Relaxed crystal structures

BaSrBiSbO6 (R3), relaxed in HSE06:
{"group": "R3", "cell": {"a": 6.034, "c": 14.468}, "sites": [["Ba", "3a", 0, 0, 0], ["Sr", "3a", 0, 0, 0.4869], ["Bi", "3a", 0, 0, 0.7484], ["Sb", "3a", 0, 0, 0.2491], ["O", "9b", 0.0337, 0.5768, 0.9985], ["O", "9b", 0.1036, 0.3654, 0.8385]]}

Sr4Ti3Nb2O15 (R-3m), relaxed in HSE06:
{"group": "R-3m", "cell": {"a": 5.531, "c": 33.959}, "sites": [["Sr", "6c", 0, 0, 0.0988], ["Sr", "6c", 0, 0, 0.3012], ["Ti", "3a", 0, 0, 0], ["Ti", "6c", 0, 0, 0.4], ["Nb", "6c", 0, 0, 0.2], ["O", "9d", 0.5, 0, 0.5], ["O", "18h", 0.1633, 0.8367, 0.2356], ["O", "18h", 0.1666, 0.8334, 0.0331]]}

Sr2P2Se6 (P21/c), relaxed in HSE06:
{"group": "P2_1/c", "cell": {"a": 7.078, "b": 7.892, "c": 11.972, "beta": 124.54}, "sites": [["Sr", "4e", 0.215, 0.11, 0.2506], ["P", "4e", 0.1213, 0.6044, 0.0631], ["Se", "4e", 0.1036, 0.2, 0.944], ["Se", "4e", 0.2747, 0.6957, 0.9589], ["Se", "4e", 0.3652, 0.002, 0.7632]]}

SrBPO5 (P3121), relaxed in HSE06:
{"group": "P3_121", "cell": {"a": 6.877, "c": 6.832}, "sites": [["Sr", "3a", 0.3922, 0, "1/3"], ["B", "3a", 0.9015, 0, "1/3"], ["P", "3b", 0.403, 0, "5/6"], ["O", "3b", 0.9565, 0, "5/6"], ["O", "6c", 0.1385, 0.5853, 0.3104], ["O", "6c", 0.1482, 0.3353, 0.0382]]}

Sr2P2S6 (P21/c), relaxed in HSE06:
{"group": "P2_1/c", "cell": {"a": 6.758, "b": 7.647, "c": 11.442, "beta": 124.37}, "sites": [["Sr", "4e", 0.2116, 0.1141, 0.2497], ["P", "4e", 0.1276, 0.606, 0.0652], ["S", "4e", 0.0872, 0.204, 0.9408], ["S", "4e", 0.276, 0.6865, 0.9625], ["S", "4e", 0.3602, 0.5036, 0.2582]]}

CsSr2Nb3O10 (P4/mmm), relaxed in HSE06:
{"group": "P4/mmm", "cell": {"a": 3.931, "c": 15.475}, "sites": [["Cs", "1a", 0, 0, 0], ["Sr", "2g", 0, 0, 0.3567], ["Nb", "1d", 0.5, 0.5, 0.5], ["Nb", "2h", 0.5, 0.5, 0.2194], ["O", "2e", 0, 0.5, 0.5], ["O", "2h", 0.5, 0.5, 0.1065], ["O", "2h", 0.5, 0.5, 0.3748], ["O", "4i", 0, 0.5, 0.2454]]}
